Relaxed structures from a DFT study of C on Si's site at the intrinsic stacking fault on (111) in Si (Fd-3m)

They can include metastable forms, forms that only their symmetry keeps from distorting, and reference structures, such as a clean host or a free molecule. Many lattices were held, and may come from another functional. Learned potentials proposed many of the starting structures, and made any amorphous part.

A periodic cell with the fault and a point defect at one site (1 C and 191 Si atoms), relaxed in r2SCAN:
192
Lattice="11.54 -6.6626 0 0 13.3252 0 0 0 25.1684" pbc="T T T"
Si 0 0.002 0.321
Si 9.657 -3.417 2.33
Si 5.757 -3.323 2.333
C 0 0.002 2.334
Si 3.751 0.01 2.33
Si 7.693 0.002 2.336
Si 1.883 3.245 2.33
Si 5.783 3.34 2.333
Si 9.672 3.412 2.33
Si 0 6.65 2.333
Si 3.847 6.664 2.336
Si 7.789 6.673 2.33
Si 1.868 10.075 2.33
Si 1.649 -0.95 3.004
Si 0 1.906 3.005
Si 9.891 5.713 3.005
Si 7.688 -4.437 3.109
Si 9.63 -1.162 3.112
Si 5.717 -1.094 3.111
Si 3.853 2.226 3.109
Si 7.734 2.261 3.111
Si 1.91 5.5 3.111
Si 5.823 5.569 3.111
Si 0 8.879 3.109
Si 3.807 8.923 3.111
Si 1.867 -1.077 5.39
Si 0 2.157 5.391
Si 9.673 5.586 5.39
Si 7.698 -4.443 5.465
Si 5.761 -1.105 5.461
Si 9.617 -1.119 5.462
Si 3.843 2.22 5.464
Si 7.702 2.227 5.461
Si 1.923 5.544 5.461
Si 5.779 5.558 5.461
Si 0 8.889 5.464
Si 3.839 8.89 5.461
Si 3.81 -2.198 6.196
Si 7.688 -2.221 6.246
Si 5.772 1.118 6.246
Si 9.621 1.107 6.246
Si 0 4.4 6.196
Si 3.853 4.442 6.246
Si 7.731 4.465 6.196
Si 1.919 7.77 6.246
Si 5.769 7.78 6.246
Si 9.623 -5.554 6.253
Si 1.918 1.109 6.253
Si 0 11.112 6.253
Si 9.618 -5.552 8.607
Si 3.825 -2.208 8.569
Si 7.689 -2.22 8.6
Si 1.922 1.11 8.607
Si 5.772 1.114 8.6
Si 9.618 1.107 8.601
Si 0 4.417 8.569
Si 3.851 4.443 8.6
Si 7.715 4.455 8.569
Si 1.922 7.77 8.6
Si 5.767 7.777 8.6
Si 0 11.107 8.607
Si 5.754 -3.321 9.374
Si 9.615 -3.332 9.391
Si 0 0.001 9.4
Si 3.847 0.002 9.39
Si 7.693 0.001 9.393
Si 1.925 3.331 9.391
Si 5.786 3.341 9.374
Si 9.619 3.331 9.391
Si 0 6.644 9.374
Si 3.847 6.663 9.393
Si 7.694 6.665 9.391
Si 1.922 9.994 9.391
Si 5.764 -3.327 11.755
Si 9.618 -3.33 11.767
Si 0 0.001 11.773
Si 3.847 -0.001 11.766
Si 7.693 0.001 11.767
Si 1.922 3.333 11.767
Si 5.776 3.335 11.756
Si 9.615 3.332 11.767
Si 0 6.656 11.756
Si 3.847 6.663 11.767
Si 7.693 6.662 11.767
Si 1.925 9.995 11.766
Si 9.615 -5.551 12.562
Si 3.846 -2.22 12.567
Si 7.69 -2.222 12.557
Si 1.924 1.112 12.562
Si 5.77 1.114 12.557
Si 9.62 1.109 12.557
Si 0 4.442 12.567
Si 3.85 4.44 12.557
Si 7.693 4.442 12.567
Si 1.92 7.772 12.557
Si 5.77 7.777 12.557
Si 0 11.103 12.562
Si 9.616 -5.551 14.937
Si 3.849 -2.222 14.944
Si 7.693 -2.222 14.935
Si 1.924 1.111 14.937
Si 5.769 1.112 14.935
Si 9.618 1.111 14.935
Si 0 4.445 14.945
Si 3.847 4.441 14.935
Si 7.691 4.441 14.945
Si 1.922 7.774 14.935
Si 5.771 7.775 14.935
Si 0 11.105 14.937
Si 5.775 -3.333 15.736
Si 9.616 -3.331 15.732
Si 0 0.001 15.728
Si 3.847 0.002 15.731
Si 7.693 0.001 15.724
Si 1.924 3.331 15.732
Si 5.766 3.329 15.736
Si 9.618 3.332 15.731
Si 0 6.669 15.737
Si 3.847 6.663 15.724
Si 7.694 6.664 15.731
Si 1.922 9.994 15.731
Si 5.779 -3.336 18.097
Si 9.618 -3.332 18.09
Si 0 0.001 18.084
Si 3.845 0 18.09
Si 7.693 0.001 18.082
Si 1.922 3.331 18.09
Si 5.76 3.327 18.097
Si 9.617 3.334 18.09
Si 0 6.674 18.097
Si 3.846 6.663 18.082
Si 7.695 6.663 18.09
Si 1.923 9.996 18.09
Si 7.705 -4.448 18.896
Si 1.92 -1.108 18.878
Si 5.771 -1.111 18.872
Si 9.617 -1.108 18.872
Si 0 2.218 18.878
Si 3.834 2.215 18.896
Si 7.692 2.221 18.872
Si 1.923 5.554 18.872
Si 5.769 5.552 18.872
Si 9.619 5.555 18.878
Si 0 8.899 18.896
Si 3.848 8.884 18.872
Si 1.918 -1.106 21.238
Si 5.77 -1.111 21.228
Si 9.618 -1.108 21.228
Si 0 2.217 21.238
Si 7.691 2.223 21.229
Si 1.922 5.555 21.228
Si 5.769 5.551 21.228
Si 9.621 5.556 21.238
Si 3.849 8.885 21.228
Si 7.716 -4.454 21.265
Si 3.824 2.209 21.265
Si 0 8.91 21.265
Si 3.845 -2.219 22.014
Si 7.696 -2.22 22.016
Si 5.768 1.11 22.017
Si 9.616 1.114 22.017
Si 0 4.441 22.014
Si 3.844 4.443 22.017
Si 7.695 4.444 22.014
Si 1.924 7.777 22.017
Si 5.772 7.772 22.017
Si 9.649 -5.569 22.072
Si 1.891 1.093 22.072
Si 0 11.143 22.072
Si 3.839 -2.215 24.369
Si 7.691 -2.219 24.37
Si 5.772 1.114 24.37
Si 9.617 1.11 24.37
Si 0 4.434 24.369
Si 3.849 4.444 24.37
Si 7.701 4.448 24.369
Si 1.923 7.772 24.37
Si 5.769 7.776 24.37
Si 9.663 -5.578 24.454
Si 1.877 1.085 24.454
Si 0 11.16 24.454
Si 5.764 -3.326 25.148
Si 5.777 3.337 25.148
Si 0 6.657 25.148
Si 9.612 -3.335 25.153
Si 3.844 0.009 25.153
Si 7.694 0.002 25.153
Si 1.928 3.328 25.153
Si 9.624 3.332 25.153
Si 3.847 6.664 25.153
Si 7.696 6.671 25.153
Si 1.916 9.994 25.152

A periodic cell with the fault and a point defect at one site (1 C and 191 Si atoms), relaxed in r2SCAN:
192
Lattice="11.54 -6.6626 0 0 13.3252 0 0 0 25.1684" pbc="T T T"
Si 0 0.001 1.992
Si 5.777 -3.334 2.331
Si 9.624 -3.329 2.327
Si 3.844 -0.006 2.327
Si 7.693 0.001 2.328
Si 1.916 3.334 2.327
Si 5.763 3.328 2.331
Si 9.611 3.337 2.327
Si 0 6.671 2.331
Si 3.846 6.663 2.328
Si 7.696 6.656 2.327
Si 1.928 10 2.327
Si 1.877 -1.083 3.027
Si 0 2.168 3.026
Si 9.663 5.58 3.026
Si 7.701 -4.445 3.11
Si 5.771 -1.112 3.11
Si 9.618 -1.107 3.11
Si 3.839 2.217 3.11
Si 7.691 2.221 3.111
Si 1.922 5.555 3.11
Si 5.769 5.551 3.11
Si 0 8.894 3.111
Si 3.849 8.884 3.11
Si 1.892 -1.091 5.409
Si 0 2.185 5.409
Si 9.648 5.571 5.409
Si 7.695 -4.442 5.465
Si 5.768 -1.108 5.464
Si 9.616 -1.112 5.464
Si 3.845 2.221 5.465
Si 7.696 2.222 5.464
Si 1.924 5.55 5.464
Si 5.772 5.555 5.464
Si 0 8.886 5.466
Si 3.844 8.885 5.464
Si 9.621 -5.554 6.241
Si 3.825 -2.207 6.216
Si 1.919 1.109 6.241
Si 0 4.417 6.216
Si 7.716 4.456 6.216
Si 0 11.111 6.241
Si 7.691 -2.221 6.251
Si 5.77 1.114 6.251
Si 9.619 1.11 6.251
Si 3.849 4.442 6.251
Si 1.922 7.773 6.251
Si 5.77 7.776 6.251
Si 9.619 -5.553 8.6
Si 3.834 -2.213 8.583
Si 7.692 -2.22 8.606
Si 1.92 1.109 8.6
Si 5.77 1.112 8.606
Si 9.617 1.111 8.606
Si 0 4.428 8.583
Si 3.847 4.442 8.606
Si 7.705 4.45 8.583
Si 1.922 7.773 8.606
Si 5.769 7.775 8.606
Si 0 11.109 8.6
Si 5.761 -3.325 9.385
Si 9.617 -3.333 9.393
Si 0 0.001 9.398
Si 3.844 0.001 9.393
Si 7.693 0.001 9.397
Si 1.922 3.33 9.393
Si 5.779 3.337 9.385
Si 9.618 3.334 9.393
Si 0 6.653 9.385
Si 3.847 6.663 9.397
Si 7.696 6.664 9.393
Si 1.922 9.997 9.393
Si 5.766 -3.328 11.764
Si 9.618 -3.33 11.77
Si 0 0.001 11.773
Si 3.846 -0.001 11.77
Si 7.693 0.001 11.771
Si 1.922 3.332 11.77
Si 5.774 3.335 11.764
Si 9.616 3.333 11.77
Si 0 6.659 11.764
Si 3.847 6.663 11.771
Si 7.694 6.662 11.77
Si 1.924 9.996 11.77
Si 9.616 -5.551 12.565
Si 3.847 -2.221 12.572
Si 7.691 -2.222 12.562
Si 1.924 1.111 12.565
Si 5.769 1.113 12.563
Si 9.619 1.11 12.563
Si 0 4.443 12.572
Si 3.848 4.441 12.563
Si 7.692 4.442 12.572
Si 1.921 7.773 12.563
Si 5.77 7.776 12.562
Si 0 11.104 12.565
Si 9.616 -5.551 14.94
Si 7.693 -2.221 14.939
Si 1.924 1.112 14.94
Si 5.769 1.112 14.939
Si 9.618 1.112 14.939
Si 3.847 4.441 14.939
Si 1.922 7.774 14.939
Si 5.771 7.774 14.939
Si 0 11.104 14.94
Si 3.851 -2.223 14.951
Si 0 4.448 14.951
Si 7.689 4.44 14.951
Si 5.778 -3.335 15.744
Si 9.616 -3.33 15.735
Si 0 0.001 15.728
Si 3.848 0.002 15.735
Si 7.694 0.001 15.729
Si 1.925 3.332 15.735
Si 5.762 3.328 15.745
Si 9.617 3.331 15.735
Si 0 6.672 15.745
Si 3.847 6.664 15.729
Si 7.693 6.665 15.735
Si 1.923 9.994 15.735
Si 5.786 -3.34 18.108
Si 9.618 -3.33 18.092
Si 0 0.001 18.083
Si 3.847 -0.001 18.092
Si 7.693 0 18.087
Si 1.922 3.333 18.092
Si 5.754 3.323 18.108
Si 9.615 3.332 18.092
Si 0 6.682 18.108
Si 3.847 6.663 18.087
Si 7.693 6.662 18.092
Si 1.925 9.995 18.092
Si 7.715 -4.453 18.911
Si 1.922 -1.109 18.871
Si 5.773 -1.113 18.877
Si 9.618 -1.106 18.877
Si 0 2.22 18.871
Si 3.825 2.209 18.911
Si 7.689 2.221 18.877
Si 5.767 5.55 18.877
Si 1.922 5.557 18.877
Si 9.618 5.554 18.871
Si 0 8.909 18.911
Si 3.851 8.883 18.877
Si 1.918 -1.107 21.226
Si 5.772 -1.116 21.233
Si 9.621 -1.105 21.233
Si 0 2.215 21.226
Si 7.687 2.223 21.233
Si 5.768 5.547 21.233
Si 1.919 5.558 21.233
Si 9.622 5.556 21.226
Si 3.853 8.885 21.233
Si 7.731 -4.462 21.285
Si 3.809 2.2 21.285
Si 0 8.927 21.285
Si 3.843 -2.218 22.015
Si 7.702 -2.225 22.019
Si 5.761 1.107 22.019
Si 9.617 1.121 22.019
Si 0 4.438 22.015
Si 3.838 4.438 22.019
Si 7.697 4.445 22.015
Si 1.923 7.783 22.019
Si 5.779 7.769 22.019
Si 9.673 -5.584 22.089
Si 1.867 1.078 22.09
Si 0 11.17 22.089
Si 7.733 -2.258 24.369
Si 3.852 -2.223 24.37
Si 5.716 1.096 24.369
Si 9.63 1.165 24.369
Si 0 4.449 24.37
Si 3.807 4.404 24.369
Si 7.688 4.439 24.37
Si 1.91 7.827 24.369
Si 5.823 7.759 24.369
Si 9.892 -5.71 24.475
Si 1.647 0.952 24.475
Si 0 11.422 24.475
Si 9.672 -3.409 25.149
Si 5.782 -3.338 25.146
C 0 0 25.147
Si 3.75 -0.008 25.149
Si 7.693 0.001 25.145
Si 1.868 3.253 25.149
Si 5.757 3.325 25.147
Si 9.657 3.42 25.15
Si 0 6.678 25.147
Si 3.847 6.663 25.145
Si 7.79 6.655 25.149
Si 1.882 10.082 25.149
